Relaxed structures: Fm-3m NdSe(100) on F-43m AlSb(110)

3 cells of NdSe(100) on 2 of AlSb(110), with [011] along [1-10]; the film is strained by +3.5% and −2.4% in the plane and +0.1% along its normal. The learned potential PET-MAD placed the film on the substrate, for up to three pairs of terminations. DFT then relaxed up to 6 Å on each side of the interface, with the rest of the substrate held and the rest of the film rigid, and the same atoms of each slab alone.

The interface (22 Al, 12 Nd, 22 Sb and 12 Se atoms), relaxed in r2SCAN+rVV10:
68
Lattice="4.3594 0 0 0 12.3304 0 0 0 48" pbc="T T F"
Sb 2.175 1.735 6.758
Sb 2.175 7.9 6.758
Al 4.353 0.486 7.568
Al 4.353 6.652 7.568
Al 2.182 3.056 9.086
Al 2.182 9.221 9.086
Sb 0.002 4.606 9.224
Sb 0.002 10.772 9.224
Sb 2.181 1.57 11.338
Sb 2.181 7.736 11.338
Al 4.359 0.02 11.384
Al 4.359 6.186 11.384
Al 2.18 3.083 13.541
Sb 0 4.624 13.541
Al 2.18 9.248 13.541
Sb 0 10.789 13.541
Al 0 0 15.721
Sb 2.18 1.541 15.721
Al 0 6.165 15.721
Sb 2.18 7.707 15.721
Al 2.18 3.083 17.9
Sb 0 4.624 17.9
Al 2.18 9.248 17.9
Sb 0 10.789 17.9
Al 0 0 20.08
Sb 2.18 1.541 20.08
Al 0 6.165 20.08
Sb 2.18 7.707 20.08
Al 2.18 3.083 22.26
Sb 0 4.624 22.26
Al 2.18 9.248 22.26
Sb 0 10.789 22.26
Al 4.358 0.132 24.354
Sb 2.178 7.575 24.375
Sb 2.178 1.67 24.514
Al 4.357 6.04 24.538
Al 2.176 9.322 26.328
Sb 4.355 10.812 26.378
Al 2.177 3.066 26.852
Sb 4.356 4.691 26.931
Sb 2.175 8.3 28.778
Al 4.354 11.926 28.784
Sb 2.175 1.257 28.916
Al 4.355 6.664 28.894
Nd 2.174 10.774 31.017
Nd 2.173 6.654 31.488
Nd 2.173 2.436 31.861
Se 4.353 4.483 31.88
Se 4.353 8.759 31.988
Se 4.353 0.389 32.057
Se 2.173 6.612 34.741
Se 2.173 10.715 34.82
Nd 4.353 0.425 34.949
Se 2.173 2.497 34.863
Nd 4.352 4.559 34.89
Nd 4.353 8.677 34.886
Se 4.351 0.432 37.829
Se 4.351 4.542 37.829
Se 4.351 8.652 37.829
Nd 2.172 2.485 37.864
Nd 2.172 6.596 37.864
Nd 2.172 10.706 37.864
Nd 4.35 0.433 40.739
Nd 4.35 4.543 40.739
Nd 4.35 8.654 40.739
Se 2.17 2.489 41.046
Se 2.17 6.599 41.046
Se 2.17 10.709 41.046

The strained slab of Fm-3m NdSe(100) alone (12 Nd and 12 Se atoms), relaxed in r2SCAN+rVV10:
24
Lattice="4.3594 0 0 0 12.3304 0 0 0 23.04" pbc="T T F"
Se 4.353 0.473 6.943
Se 4.353 4.583 6.943
Se 4.353 8.693 6.943
Nd 2.173 2.528 7.303
Nd 2.173 6.638 7.303
Nd 2.173 10.748 7.303
Nd 4.353 0.471 10.018
Nd 4.353 4.581 10.018
Nd 4.353 8.692 10.018
Se 2.174 2.526 10.136
Se 2.174 6.637 10.136
Se 2.174 10.747 10.136
Se 4.354 0.47 13.016
Se 4.354 4.58 13.016
Se 4.354 8.691 13.016
Nd 2.174 2.524 13.051
Nd 2.174 6.634 13.051
Nd 2.174 10.744 13.051
Nd 4.353 0.472 15.926
Nd 4.353 4.582 15.926
Nd 4.353 8.692 15.926
Se 2.173 2.528 16.233
Se 2.173 6.638 16.233
Se 2.173 10.748 16.233
